Relaxed point defects in AgAsTeO6 (P-31c)

Each is one defect in a periodic cell, named by the atoms that it adds and removes. Nearby atoms may have rearranged, and its site needn't be the most stable one. Unless it was free, the lattice is the bulk crystal's, which may come from another functional.

One interstitial Te atom (Ag8As8O48Te9, charge +4), loosely relaxed in r2SCAN:
73
Lattice="10.0454 0 0 5.0227 8.6996 0 0 0 10.6071" pbc="T T T"
Ag 12.475 4.479 0.012
Te 3.939 0.371 0.198
O 2.175 0.293 1.305
O 11.564 2.975 1.64
O 4.415 4.501 1.64
O 9.43 4.524 1.614
O 6.618 6.309 1.561
O 9.04 7.367 1.556
O 4.112 1.895 1.661
O 9.117 1.87 1.663
O 6.555 2.936 1.673
O 11.68 6.268 1.663
O 14.021 7.352 1.656
O 6.837 0.169 1.824
Te 5 6.049 2.642
As 10.016 3.113 2.672
Te 10.102 5.963 2.705
As 7.522 7.417 2.676
Te 7.544 1.686 2.796
Te 2.482 1.758 2.761
As 5.113 3.207 2.758
As 12.563 7.468 2.833
O 3.09 0.163 3.638
O 6.006 7.399 3.648
O 10.911 1.84 3.733
O 10.674 4.471 3.743
O 5.689 4.609 3.746
O 8.449 6.25 3.663
O 8.137 0.17 3.844
O 5.921 1.956 3.82
O 3.547 2.98 3.756
O 8.553 2.977 3.783
O 13.486 6.235 3.782
O 11.017 7.253 3.813
Ag 2.515 4.348 5.332
Ag 9.959 8.691 5.348
Ag 7.504 4.291 5.355
Ag 5.016 8.65 5.372
O 11.968 8.588 6.746
O 9.06 1.472 6.839
O 11.466 5.786 6.759
O 4.118 6.727 6.777
O 1.618 2.505 6.945
O 6.578 2.477 6.884
O 9.389 4.212 6.874
O 6.456 5.654 6.896
O 9.036 6.832 6.881
O 3.962 1.361 6.997
O 4.29 4.103 6.964
O 6.883 8.519 6.988
Te 12.544 7.038 7.733
As 7.549 1.258 7.845
As 9.994 5.606 7.884
Te 7.428 6.917 7.935
As 2.414 1.247 7.953
Te 5.013 2.655 7.996
Te 10.011 2.741 7.959
As 4.928 5.529 7.964
O 10.929 6.887 8.84
O 3.393 5.774 8.922
O 13.188 8.512 8.853
O 6.037 1.346 8.973
O 0.942 1.422 9.028
O 8.399 2.457 8.981
O 10.65 4.255 8.975
O 8.512 5.754 9.014
O 5.831 6.771 8.995
O 5.55 4.165 9.062
O 7.991 8.454 9.138
O 3.456 2.22 9.236
Ag 11.486 8.179 10.487
Ag 9.909 0.023 10.593
Ag 7.55 4.239 10.574

One interstitial As atom (Ag8As9O48Te8, charge +3), loosely relaxed in r2SCAN:
73
Lattice="10.0454 0 0 5.0227 8.6996 0 0 0 10.6071" pbc="T T T"
As 3.866 0.037 0.453
O 2.098 0.009 1.438
O 4.042 1.607 1.633
O 11.525 2.761 1.649
O 4.402 4.278 1.62
O 9.395 4.35 1.641
O 6.64 6.061 1.626
O 14.039 7.131 1.645
O 9.087 1.684 1.66
O 6.518 2.699 1.657
O 11.656 6.064 1.658
O 9.022 7.172 1.655
O 11.884 8.658 1.796
Te 4.995 5.822 2.647
As 9.984 2.928 2.672
As 5.073 2.967 2.739
Te 10.094 5.781 2.739
Te 2.436 1.533 2.77
Te 7.525 1.475 2.8
As 7.492 7.214 2.767
As 12.564 7.256 2.785
O 10.86 1.642 3.745
O 3.515 2.775 3.73
O 5.656 4.359 3.738
O 8.448 6.045 3.74
O 5.968 7.155 3.708
O 8.068 8.668 3.727
O 5.88 1.707 3.801
O 8.509 2.793 3.782
O 10.659 4.269 3.759
O 13.467 6.014 3.759
O 11.03 7.074 3.811
O 13.165 8.656 3.822
Ag 10.044 0.002 5.383
Ag 12.549 4.34 5.352
Ag 7.526 4.358 5.359
Ag 10.014 8.692 5.355
O 6.953 0.04 6.778
O 9.054 1.638 6.837
O 6.587 2.654 6.824
O 11.515 5.942 6.811
O 4.149 6.975 6.818
O 1.887 0.038 6.925
O 3.979 1.576 6.898
O 1.588 2.678 6.897
O 4.381 4.371 6.876
O 9.397 4.406 6.893
O 6.525 5.915 6.885
O 9.108 7.027 6.889
As 7.534 1.451 7.825
Te 12.569 7.207 7.804
As 2.462 1.461 7.941
Te 4.992 2.874 7.916
As 5.006 5.753 7.94
As 10.023 5.79 7.921
Te 7.495 7.198 7.933
Te 10.019 2.909 7.951
O 8.122 0.023 8.915
O 6.026 1.576 8.913
O 3.474 5.952 8.94
O 10.975 7.027 8.911
O 0.962 1.614 9.008
O 3.415 2.615 9.036
O 8.393 2.65 8.962
O 5.612 4.36 8.993
O 10.645 4.415 8.996
O 8.539 5.993 9.032
O 5.893 6.989 8.995
O 3.032 0.025 9.058
Ag 11.281 8.673 10.408
Ag 9.94 0.004 10.555
Ag 7.524 4.281 10.566
Ag 12.547 4.409 10.565

O in place of one Ag atom (Ag7As8O49Te8, charge -1), loosely relaxed in r2SCAN:
72
Lattice="10.0454 0 0 5.0227 8.6996 0 0 0 10.6071" pbc="T T T"
Ag 12.557 4.358 0.005
O 14.436 7.95 0.646
O 13.926 6.9 1.347
O 4.132 1.639 1.611
O 9.161 1.736 1.599
O 6.55 2.722 1.59
O 11.577 2.787 1.64
O 4.439 4.226 1.584
O 9.391 4.311 1.636
O 6.701 6.007 1.614
O 11.575 6.01 1.619
O 9.059 7.115 1.64
O 11.87 8.649 1.634
O 6.951 8.666 1.609
Te 7.568 1.447 2.628
Te 5.063 5.751 2.641
Te 2.507 1.461 2.66
As 5.04 2.86 2.651
As 10.04 2.911 2.673
Te 9.996 5.799 2.695
As 12.475 7.246 2.678
As 7.526 7.292 2.658
O 13.433 5.996 3.648
O 5.956 1.658 3.708
O 10.948 1.688 3.727
O 3.531 2.726 3.719
O 8.527 2.72 3.741
O 5.657 4.275 3.713
O 6.001 7.111 3.696
O 13.22 8.623 3.663
O 8.132 8.668 3.749
O 10.628 4.306 3.75
O 8.409 6.053 3.75
O 11.02 7.082 3.757
Ag 0.027 0.009 5.317
Ag 5.001 0.033 5.325
Ag 7.564 4.326 5.324
Ag 2.53 4.365 5.305
O 6.928 0.041 6.867
O 1.914 0.051 6.895
O 4.021 1.622 6.895
O 9.058 1.624 6.882
O 1.618 2.68 6.888
O 6.631 2.662 6.882
O 4.432 4.404 6.886
O 9.456 4.401 6.907
O 6.562 5.956 6.874
O 11.578 5.967 6.903
O 4.139 7.024 6.886
O 9.158 7.022 6.905
As 7.542 1.438 7.94
Te 5.028 2.898 7.946
As 2.506 1.449 7.964
Te 10.06 2.885 7.966
As 5.047 5.805 7.952
As 10.067 5.797 7.959
Te 7.539 7.243 7.96
Te 12.583 7.257 7.96
O 3.151 0.054 8.996
O 8.148 0.074 8.984
O 1.013 1.614 9.01
O 6.017 1.611 8.995
O 3.423 2.684 9.01
O 8.427 2.692 8.986
O 5.654 4.394 9.002
O 10.67 4.401 9.02
O 3.515 5.938 8.982
O 8.553 5.964 9.016
O 5.942 7.008 8.996
O 10.966 7.024 9.015
Ag 7.551 4.353 10.593
Ag 10.048 8.687 10.593

O in place of one Ag atom (Ag7As8O49Te8, charge -3), loosely relaxed in r2SCAN:
72
Lattice="10.0454 0 0 5.0227 8.6996 0 0 0 10.6071" pbc="T T T"
O 4.141 1.661 1.597
O 9.172 1.655 1.613
O 6.548 2.727 1.591
O 11.577 2.76 1.631
O 4.411 4.28 1.602
O 9.42 4.284 1.615
O 6.667 5.981 1.643
O 11.662 5.986 1.626
O 9.069 7.082 1.625
O 14.052 7.059 1.64
O 6.94 8.613 1.639
O 11.912 8.613 1.631
Te 7.556 1.427 2.642
Te 2.512 1.427 2.658
As 5.034 2.888 2.65
As 10.045 2.877 2.664
Te 5.026 5.8 2.665
Te 10.048 5.783 2.676
As 7.542 7.246 2.684
As 12.572 7.225 2.684
O 5.935 1.657 3.704
O 10.949 1.665 3.737
O 3.526 2.723 3.712
O 8.525 2.73 3.733
O 5.644 4.274 3.715
O 10.652 4.273 3.735
O 8.445 6.013 3.746
O 11.054 7.059 3.743
O 13.171 8.631 3.738
O 13.461 5.992 3.767
O 6.031 7.065 3.752
O 8.168 8.634 3.764
Ag 0.005 0.003 5.299
Ag 2.512 4.346 5.296
Ag 7.533 4.352 5.298
Ag 10.038 8.694 5.295
O 6.896 0.062 6.831
O 1.614 2.707 6.833
O 1.901 0.071 6.859
O 4.023 1.639 6.859
O 9.039 1.624 6.854
O 6.632 2.684 6.86
O 4.418 4.423 6.867
O 9.419 4.419 6.885
O 6.543 5.969 6.861
O 11.542 5.973 6.879
O 4.112 7.033 6.856
O 9.133 7.035 6.891
As 7.531 1.442 7.919
As 2.504 1.472 7.92
Te 5.027 2.914 7.926
Te 10.049 2.897 7.935
As 5.021 5.82 7.933
As 10.033 5.807 7.945
Te 12.551 7.27 7.931
Te 7.512 7.272 7.951
O 3.164 0.084 8.964
O 8.119 0.072 8.959
O 1.025 1.64 8.964
O 6.006 1.615 8.977
O 3.413 2.709 8.977
O 8.408 2.701 8.96
O 5.648 4.418 8.985
O 10.657 4.422 8.998
O 3.484 5.943 8.962
O 8.521 5.973 9.006
O 5.893 7.048 8.982
O 10.929 7.039 8.993
Ag 2.505 4.339 10.604
Ag 7.539 4.355 10.604
O 5.067 8.68 10.598
Ag 10.059 8.695 10.606

O in place of one Te atom (Ag8As8O49Te7, charge -2, atomic moments summing to 1.8 μB), loosely relaxed in r2SCAN:
72
Lattice="10.0454 0 0 5.0227 8.6996 0 0 0 10.6071" pbc="T T T"
Ag 2.471 4.258 0.12
Ag 7.502 4.283 0.067
Ag 5.02 8.616 0.081
Ag 4.971 0.23 0.183
O 6.756 8.575 1.392
O 6.557 5.962 1.549
O 13.973 6.976 1.527
O 9.164 1.693 1.551
O 6.585 2.745 1.648
O 11.5 2.924 1.551
O 4.353 4.207 1.612
O 11.513 6.099 1.582
O 8.967 7.191 1.58
O 11.972 8.681 1.58
O 4.249 1.547 1.743
O 9.256 4.405 1.658
As 10.156 2.972 2.536
As 7.336 7.391 2.481
Te 4.956 5.712 2.616
As 12.502 7.249 2.62
Te 7.606 1.483 2.66
As 4.943 2.766 2.726
Te 9.912 5.901 2.678
O 2.216 1.283 3.222
O 5.848 7.085 3.612
O 8.69 2.685 3.729
O 5.665 4.31 3.702
O 10.584 4.415 3.727
O 13.364 5.984 3.666
O 8.321 6.251 3.724
O 10.979 7.179 3.702
O 13.22 8.606 3.658
O 2.679 0.059 3.81
O 6.087 1.681 3.814
O 10.999 1.663 3.821
O 3.71 2.742 3.962
Ag 4.812 0.154 5.094
Ag 2.557 4.221 5.135
Ag 7.576 4.355 5.124
Ag 5.031 8.659 5.228
O 6.964 0.049 6.912
O 1.926 0.052 6.906
O 4.07 1.588 6.905
O 9.099 1.599 6.9
O 1.662 2.681 6.898
O 6.683 2.67 6.9
O 4.444 4.391 6.892
O 9.462 4.398 6.884
O 6.572 5.957 6.887
O 11.598 5.957 6.891
O 4.152 7.02 6.898
O 9.178 7.032 6.882
Te 5.069 2.885 7.944
Te 10.09 2.901 7.945
As 5.054 5.787 7.943
As 10.08 5.802 7.936
Te 7.57 7.24 7.947
As 2.549 1.441 7.964
As 7.583 1.436 7.954
Te 12.587 7.236 7.961
O 3.17 0.043 9.006
O 8.208 0.038 9.022
O 1.034 1.612 9.001
O 6.066 1.605 9.012
O 3.461 2.671 9.005
O 8.478 2.673 9.002
O 5.68 4.394 8.996
O 10.698 4.411 8.994
O 3.534 5.938 9.003
O 8.562 5.951 8.991
O 5.951 7.018 8.995
O 10.967 7.038 9.002

O in place of one Te atom (Ag8As8O49Te7, charge -4), loosely relaxed in r2SCAN:
72
Lattice="10.0454 0 0 5.0227 8.6996 0 0 0 10.6071" pbc="T T T"
Ag 7.491 4.225 0.112
Ag 14.979 8.675 0.089
Ag 4.79 0.348 0.213
Ag 2.528 4.298 0.157
O 6.822 8.48 1.189
O 9.158 1.69 1.525
O 11.492 2.96 1.538
O 6.564 5.89 1.532
O 13.976 6.893 1.503
O 9.001 7.139 1.531
O 11.535 6.048 1.595
O 11.992 8.639 1.569
O 6.601 2.734 1.713
O 9.262 4.389 1.669
O 4.319 4.133 1.76
O 4.307 1.5 1.97
As 7.327 7.42 2.369
Te 7.618 1.452 2.644
As 10.183 2.922 2.558
Te 4.993 5.674 2.631
As 12.53 7.217 2.608
Te 9.91 5.884 2.672
As 4.953 2.712 2.944
O 2.241 1.302 3.246
O 5.841 7.115 3.538
O 13.281 8.572 3.62
O 2.625 0.052 3.746
O 8.696 2.67 3.704
O 5.798 4.366 3.729
O 13.393 5.981 3.685
O 8.344 6.266 3.711
O 10.999 7.169 3.685
O 10.896 1.652 3.777
O 10.561 4.418 3.754
O 6.232 1.64 3.915
O 4.016 2.706 4.361
Ag 4.686 0.207 4.977
Ag 2.465 4.088 4.966
Ag 7.667 4.366 5.086
Ag 5.076 8.644 5.181
O 1.904 0.069 6.906
O 6.939 0.072 6.883
O 4.062 1.58 6.942
O 9.086 1.621 6.889
O 1.648 2.7 6.898
O 6.673 2.711 6.89
O 4.421 4.42 6.893
O 9.441 4.413 6.879
O 6.56 5.973 6.874
O 11.577 5.97 6.878
O 4.14 7.048 6.884
O 9.162 7.053 6.878
As 7.559 1.464 7.93
Te 5.054 2.914 7.928
Te 10.076 2.919 7.943
As 5.038 5.806 7.932
As 10.064 5.821 7.93
Te 7.551 7.253 7.942
Te 12.564 7.259 7.93
As 2.535 1.46 7.968
O 3.154 0.054 8.998
O 8.183 0.062 8.985
O 1.018 1.631 9.001
O 6.049 1.63 8.995
O 3.443 2.707 9
O 8.463 2.696 8.993
O 5.667 4.416 8.996
O 10.688 4.431 8.986
O 3.51 5.966 8.983
O 8.544 5.96 8.982
O 5.928 7.037 8.98
O 10.953 7.057 8.982

O in place of one Te atom (Ag8As8O49Te7, charge -1, atomic moments summing to 2.8 μB), loosely relaxed in r2SCAN:
72
Lattice="10.0454 0 0 5.0227 8.6996 0 0 0 10.6071" pbc="T T T"
Ag 0.225 0.103 0.136
Ag 12.548 4.344 0.134
Ag 7.455 4.386 0.088
Ag 4.943 0.305 0.243
O 11.423 2.845 1.133
O 9.076 1.796 1.374
O 9.425 4.507 1.473
O 6.985 0.026 1.592
O 4.193 1.785 1.615
O 6.562 2.841 1.579
O 4.476 4.449 1.596
O 11.75 6.158 1.551
O 4.163 7.206 1.632
O 6.769 6.214 1.705
O 9.136 7.281 1.755
O 1.854 0.042 1.955
As 10.162 2.987 2.299
Te 7.586 1.589 2.603
Te 10.143 5.879 2.622
As 12.674 7.362 2.641
As 4.943 2.916 2.679
Te 5.15 5.876 2.693
O 2.066 1.208 2.841
As 7.664 7.376 2.94
O 10.88 1.597 3.398
O 10.848 4.303 3.477
O 8.702 2.836 3.558
O 8.241 0.072 3.671
O 6.038 1.746 3.727
O 5.75 4.368 3.708
O 13.552 6.135 3.716
O 11.175 7.112 3.722
O 3.605 2.901 3.766
O 8.598 5.983 3.78
O 6.104 7.059 3.914
O 8.29 8.531 4.095
Ag 2.684 4.303 5.117
Ag 0.023 0.023 5.242
Ag 7.545 4.286 5.201
Ag 10.097 8.596 5.239
O 3.947 1.531 6.901
O 8.961 1.536 6.863
O 1.532 2.602 6.876
O 6.542 2.599 6.896
O 4.317 4.338 6.921
O 9.337 4.336 6.881
O 6.452 5.884 6.941
O 11.488 5.885 6.894
O 4.04 6.948 6.945
O 9.062 6.958 6.922
O 6.83 8.669 6.919
O 11.844 8.665 6.882
As 2.428 1.377 7.945
As 7.453 1.367 7.938
Te 9.961 2.824 7.924
Te 4.934 2.819 7.955
As 4.942 5.725 7.995
As 9.964 5.725 7.954
Te 7.45 7.175 7.984
Te 12.464 7.169 7.974
O 0.902 1.533 8.977
O 5.931 1.531 9.004
O 3.319 2.611 9.005
O 8.348 2.606 8.971
O 5.549 4.317 9.028
O 10.584 4.327 8.98
O 8.448 5.878 9.023
O 10.855 6.953 9.016
O 8.063 8.69 9.027
O 13.084 8.685 8.995
O 3.405 5.868 9.051
O 5.841 6.951 9.055

O in place of one Te atom (Ag8As8O49Te7, charge -3, atomic moments summing to 0.9 μB), loosely relaxed in r2SCAN:
72
Lattice="10.0454 0 0 5.0227 8.6996 0 0 0 10.6071" pbc="T T T"
Ag 10.019 0.008 0.078
Ag 2.489 4.267 0.122
Ag 7.521 4.257 0.072
Ag 4.848 0.26 0.17
O 6.815 8.512 1.313
O 9.181 1.689 1.549
O 13.998 6.929 1.522
O 11.535 2.934 1.584
O 6.593 5.881 1.576
O 11.553 6.059 1.596
O 9.01 7.143 1.551
O 12.003 8.656 1.581
O 6.617 2.74 1.691
O 4.359 4.163 1.672
O 9.285 4.377 1.679
O 4.271 1.504 1.855
As 7.353 7.393 2.424
As 10.192 2.938 2.562
Te 4.986 5.687 2.631
As 12.54 7.227 2.615
Te 7.632 1.455 2.665
Te 9.936 5.887 2.679
As 4.971 2.726 2.776
O 2.296 1.319 3.327
O 5.874 7.077 3.592
O 8.715 2.655 3.738
O 5.691 4.298 3.74
O 13.397 5.977 3.687
O 8.354 6.264 3.721
O 11.015 7.166 3.697
O 13.265 8.582 3.654
O 2.676 0.064 3.828
O 10.984 1.66 3.832
O 10.579 4.414 3.76
O 6.156 1.662 3.86
O 3.819 2.715 4.102
Ag 4.8 0.154 5.061
Ag 2.49 4.196 5.075
Ag 7.631 4.367 5.083
Ag 5.063 8.634 5.207
O 1.897 0.071 6.895
O 6.929 0.067 6.887
O 4.047 1.602 6.902
O 9.069 1.617 6.885
O 1.637 2.702 6.884
O 6.657 2.694 6.89
O 4.415 4.411 6.886
O 9.429 4.416 6.869
O 6.544 5.974 6.873
O 11.564 5.976 6.876
O 4.123 7.038 6.884
O 9.147 7.051 6.869
As 7.552 1.451 7.935
Te 5.042 2.908 7.934
Te 10.062 2.918 7.928
As 5.025 5.804 7.933
As 10.049 5.823 7.923
Te 7.538 7.255 7.936
Te 12.555 7.257 7.941
As 2.525 1.462 7.952
O 3.143 0.06 8.987
O 8.176 0.057 8.996
O 1.008 1.634 8.986
O 6.038 1.624 8.997
O 3.432 2.696 8.996
O 8.451 2.693 8.988
O 5.655 4.414 8.992
O 10.668 4.429 8.975
O 3.5 5.956 8.986
O 8.532 5.964 8.977
O 5.919 7.036 8.981
O 10.937 7.054 8.983

O in place of one As atom (Ag8As7O49Te8, charge -1, atomic moments summing to 1.9 μB), loosely relaxed in r2SCAN:
72
Lattice="10.0454 0 0 5.0227 8.6996 0 0 0 10.6071" pbc="T T T"
Ag 2.695 4.271 0.014
Ag 7.398 4.323 0.05
Ag 0.043 0.023 0.081
Ag 10.091 8.693 0.176
O 1.842 2.703 1.202
O 8.912 2.119 1.396
O 9.341 4.448 1.403
O 6.994 8.62 1.5
O 4.183 1.724 1.65
O 6.613 6.041 1.632
O 11.69 6.198 1.607
O 9.089 7.041 1.592
O 14.1 7.235 1.626
O 7.003 0.199 1.667
O 4.357 4.419 1.653
O 6.481 2.928 1.77
O 9.801 3.097 1.847
Te 2.424 1.525 2.564
As 7.58 7.295 2.632
As 4.939 2.979 2.732
Te 10.122 5.816 2.745
Te 5.001 5.915 2.7
As 12.553 7.448 2.668
Te 7.533 1.7 2.888
O 10.945 1.599 3.562
O 8.193 8.696 3.614
O 3.409 2.82 3.697
O 8.445 6.083 3.727
O 13.448 6.202 3.739
O 6.049 7.166 3.726
O 11.031 7.294 3.687
O 8.193 0.087 3.769
O 5.812 1.757 3.808
O 5.508 4.414 3.812
O 10.775 4.505 3.823
O 8.345 2.833 4.062
Ag 0.174 0.247 5.132
Ag 12.506 4.404 5.19
Ag 9.957 8.698 5.239
Ag 7.453 4.374 5.271
O 4.019 1.472 6.893
O 9.052 1.474 6.916
O 1.608 2.542 6.896
O 6.63 2.552 6.905
O 4.381 4.273 6.892
O 9.425 4.286 6.908
O 6.544 5.819 6.884
O 11.572 5.839 6.91
O 4.121 6.906 6.916
O 9.15 6.899 6.902
O 6.909 8.614 6.892
O 11.936 8.633 6.92
Te 5.014 2.757 7.94
As 5.01 5.67 7.94
As 2.496 1.31 7.953
As 7.535 1.324 7.967
Te 10.041 2.777 7.951
As 10.05 5.671 7.966
Te 7.54 7.116 7.951
Te 12.551 7.135 7.97
O 0.98 1.476 9
O 6.007 1.487 9.017
O 3.407 2.544 8.997
O 8.425 2.565 9.005
O 5.62 4.271 8.997
O 10.676 4.275 9.007
O 3.495 5.829 9.023
O 8.522 5.828 9.01
O 5.923 6.881 8.995
O 10.939 6.907 9.019
O 8.144 8.624 9.004
O 13.176 8.631 9.033

O in place of one As atom (Ag8As7O49Te8, charge -3), loosely relaxed in r2SCAN:
72
Lattice="10.0454 0 0 5.0227 8.6996 0 0 0 10.6071" pbc="T T T"
Ag 7.434 4.258 0.071
Ag 10.073 0.245 0.202
Ag 12.446 4.341 0.183
Ag 10.132 8.63 0.205
O 1.845 2.306 0.898
O 9.388 4.417 1.43
O 6.996 8.429 1.443
O 8.95 2.072 1.456
O 4.247 1.586 1.621
O 4.386 4.321 1.602
O 11.698 6.146 1.592
O 9.099 6.95 1.589
O 14.127 7.148 1.611
O 7.069 0.135 1.653
O 6.646 5.893 1.657
O 6.513 2.851 1.784
O 9.801 3.06 1.984
Te 2.385 1.425 2.408
As 7.585 7.204 2.631
As 4.931 2.859 2.69
Te 5.006 5.799 2.681
As 12.584 7.383 2.658
Te 10.134 5.762 2.756
Te 7.56 1.633 2.923
O 0.898 1.483 3.458
O 3.364 2.733 3.576
O 8.176 8.633 3.558
O 13.45 6.111 3.713
O 6.052 7.049 3.712
O 11.048 7.262 3.658
O 5.808 1.661 3.795
O 5.46 4.296 3.806
O 8.465 6.04 3.757
O 13.231 8.69 3.781
O 10.796 4.499 3.858
O 8.333 2.704 4.157
Ag 0.164 0.281 5.164
Ag 2.541 4.273 5.199
Ag 9.867 8.667 5.201
Ag 7.463 4.431 5.259
O 1.893 0.002 6.894
O 6.907 0.016 6.938
O 4.022 1.564 6.891
O 9.036 1.565 6.915
O 1.609 2.643 6.886
O 6.621 2.639 6.922
O 4.391 4.371 6.91
O 9.42 4.384 6.908
O 6.539 5.913 6.913
O 11.565 5.937 6.931
O 4.124 7.001 6.93
O 9.146 7 6.919
Te 10.035 2.869 7.936
As 2.499 1.409 7.951
As 7.526 1.411 7.975
Te 5.007 2.854 7.958
As 5.01 5.765 7.971
As 10.048 5.765 7.972
Te 7.527 7.208 7.973
Te 12.56 7.219 7.987
O 3.12 0.023 9.004
O 8.154 0.027 9.044
O 0.959 1.548 8.957
O 6.006 1.577 9.03
O 3.393 2.645 8.987
O 8.425 2.66 9.009
O 5.625 4.36 9.015
O 10.664 4.362 9.008
O 3.497 5.92 9.038
O 8.525 5.924 9.021
O 5.917 6.983 9.025
O 10.94 7 9.039

O in place of one As atom (Ag8As7O49Te8, charge -2, atomic moments summing to 0.9 μB), loosely relaxed in r2SCAN:
72
Lattice="10.0454 0 0 5.0227 8.6996 0 0 0 10.6071" pbc="T T T"
Ag 10.075 0.091 0.126
Ag 2.591 4.325 0.069
Ag 7.404 4.282 0.05
Ag 10.107 8.65 0.203
O 1.825 2.573 1.167
O 8.925 2.038 1.367
O 9.393 4.365 1.372
O 7 8.518 1.479
O 7.05 0.126 1.637
O 4.168 1.637 1.618
O 4.369 4.333 1.623
O 6.634 5.945 1.628
O 11.708 6.133 1.581
O 9.097 6.946 1.567
O 14.125 7.153 1.607
O 6.48 2.829 1.737
O 9.818 3.017 1.839
Te 2.408 1.43 2.555
As 7.6 7.213 2.621
As 12.576 7.378 2.649
As 4.936 2.879 2.701
Te 10.143 5.749 2.741
Te 5.013 5.821 2.684
Te 7.544 1.63 2.88
O 0.881 1.476 3.546
O 8.208 8.615 3.598
O 3.404 2.729 3.666
O 8.465 6.018 3.726
O 13.461 6.129 3.719
O 6.069 7.064 3.711
O 11.047 7.245 3.651
O 8.207 0.007 3.76
O 5.808 1.654 3.77
O 5.496 4.31 3.787
O 10.809 4.462 3.81
O 8.339 2.767 4.035
Ag 0.127 0.158 5.178
Ag 2.503 4.316 5.227
Ag 9.948 8.66 5.242
Ag 7.485 4.41 5.271
O 6.904 0.022 6.931
O 4.011 1.558 6.906
O 9.038 1.566 6.924
O 1.601 2.628 6.908
O 6.617 2.642 6.919
O 4.377 4.365 6.911
O 9.424 4.376 6.92
O 6.532 5.907 6.912
O 11.559 5.934 6.928
O 4.121 7.004 6.926
O 9.14 6.991 6.922
O 6.9 8.696 6.909
As 2.49 1.396 7.964
As 7.523 1.418 7.975
Te 5.003 2.848 7.957
Te 10.032 2.865 7.957
As 5.003 5.76 7.962
As 10.045 5.758 7.979
Te 7.526 7.199 7.975
Te 12.549 7.222 7.978
O 3.111 0.012 9.018
O 8.145 0.025 9.037
O 0.966 1.558 9.004
O 6.003 1.577 9.03
O 3.392 2.633 9.007
O 8.418 2.66 9.017
O 5.604 4.358 9.018
O 10.672 4.36 9.021
O 3.489 5.923 9.033
O 8.522 5.916 9.026
O 5.912 6.973 9.024
O 10.936 6.998 9.036

Ag in place of one O atom (Ag9As8O47Te8, charge +1), loosely relaxed in r2SCAN:
72
Lattice="10.0454 0 0 5.0227 8.6996 0 0 0 10.6071" pbc="T T T"
Ag 12.535 4.33 0.007
Ag 9.973 8.665 0
Ag 7.446 4.559 0.068
Ag 9.325 2.208 0.408
O 6.355 2.904 1.436
O 11.761 8.626 1.517
O 3.969 1.746 1.582
O 4.218 4.387 1.619
O 6.491 6.13 1.62
O 8.887 7.145 1.635
O 13.947 7.127 1.567
O 1.72 0.054 1.707
O 11.514 6.05 1.675
O 11.351 2.792 1.796
O 9.379 4.332 1.877
Te 7.542 1.538 2.368
As 4.967 2.981 2.583
As 12.437 7.355 2.632
Te 4.873 5.869 2.671
As 7.387 7.313 2.721
Te 2.465 1.503 2.755
Te 9.929 5.97 2.754
As 10.128 3.157 3.144
O 5.976 1.771 3.529
O 8.08 0.043 3.578
O 3.513 2.774 3.748
O 5.555 4.372 3.674
O 13.331 6.128 3.726
O 5.879 7.144 3.749
O 10.925 7.27 3.734
O 8.575 2.74 3.799
O 8.306 6.109 3.787
O 8.065 8.682 3.765
O 11.003 1.82 3.983
O 10.656 4.573 4
Ag 5.127 0.17 5.273
Ag 7.436 4.26 5.282
Ag 14.914 8.632 5.291
Ag 2.704 4.379 5.355
O 4.109 1.495 6.928
O 9.115 1.534 6.859
O 1.718 2.581 6.882
O 6.693 2.566 6.897
O 4.496 4.281 6.913
O 9.513 4.335 6.866
O 6.615 5.853 6.889
O 11.649 5.865 6.913
O 4.2 6.908 6.905
O 9.242 6.953 6.9
O 12.033 8.642 6.899
O 6.977 8.66 6.905
As 7.606 1.341 7.926
Te 10.137 2.825 7.869
Te 7.62 7.147 7.923
As 2.578 1.34 7.965
Te 5.096 2.781 7.987
As 5.101 5.68 7.95
As 10.128 5.718 7.952
Te 12.641 7.144 7.971
O 1.03 1.536 8.995
O 6.12 1.503 9.02
O 3.473 2.566 9.028
O 8.521 2.617 8.953
O 5.712 4.296 9.02
O 10.727 4.294 8.997
O 3.6 5.869 9.028
O 8.607 5.864 9.002
O 6.026 6.889 9.003
O 11.031 6.929 9.026
O 8.185 8.644 9.028
O 13.287 8.672 8.997
Ag 5.145 8.336 10.558

Ag in place of one O atom (Ag9As8O47Te8, charge -1), loosely relaxed in r2SCAN:
72
Lattice="10.0454 0 0 5.0227 8.6996 0 0 0 10.6071" pbc="T T T"
Ag 2.557 4.408 0.04
Ag 7.293 4.551 0.045
Ag 5.097 8.388 0.026
Ag 9.675 2.422 0.526
O 9.128 4.582 1.371
O 1.776 2.842 1.546
O 4.225 1.645 1.628
O 6.525 2.834 1.553
O 4.416 4.351 1.58
O 11.513 5.94 1.61
O 6.463 6.23 1.577
O 13.906 7.077 1.62
O 8.887 7.286 1.623
O 11.709 8.503 1.636
O 1.716 0.108 1.693
Te 9.802 5.826 2.537
Te 7.562 1.341 2.567
Te 2.585 1.599 2.645
As 5.117 2.952 2.613
Te 4.918 5.849 2.677
As 12.351 7.164 2.683
As 7.389 7.395 2.686
As 9.955 2.818 3.151
O 3.06 0.044 3.727
O 6.009 1.719 3.665
O 3.658 2.804 3.714
O 5.682 4.387 3.678
O 13.325 5.908 3.692
O 8.229 6.102 3.667
O 10.837 6.988 3.709
O 5.854 7.196 3.734
O 10.358 4.431 3.807
O 12.966 8.462 3.769
O 1.185 1.886 4.015
O 8.571 2.429 4.174
Ag 5.096 0.036 5.187
Ag 9.895 0.065 5.215
Ag 7.554 4.295 5.22
Ag 12.456 4.295 5.214
O 6.595 5.929 6.838
O 9.218 7.011 6.839
O 1.946 0.039 6.862
O 6.99 0.031 6.908
O 4.109 1.564 6.881
O 9.12 1.566 6.916
O 6.725 2.649 6.91
O 1.702 2.659 6.876
O 4.472 4.354 6.865
O 9.493 4.376 6.855
O 11.627 5.937 6.868
O 4.177 6.997 6.871
As 2.587 1.412 7.931
Te 5.094 2.859 7.935
Te 10.129 2.884 7.899
As 5.081 5.757 7.891
As 10.104 5.784 7.911
Te 7.597 7.221 7.879
Te 12.618 7.213 7.942
As 7.606 1.412 7.969
O 8.583 5.936 8.941
O 5.989 6.987 8.95
O 3.18 0.007 8.976
O 8.234 0.013 9.017
O 1.056 1.59 8.98
O 6.096 1.585 9.016
O 3.483 2.64 8.987
O 8.541 2.655 9.025
O 5.707 4.379 8.971
O 10.734 4.382 8.963
O 3.574 5.922 8.981
O 11.001 7.007 8.983
Ag 10.025 8.692 10.603
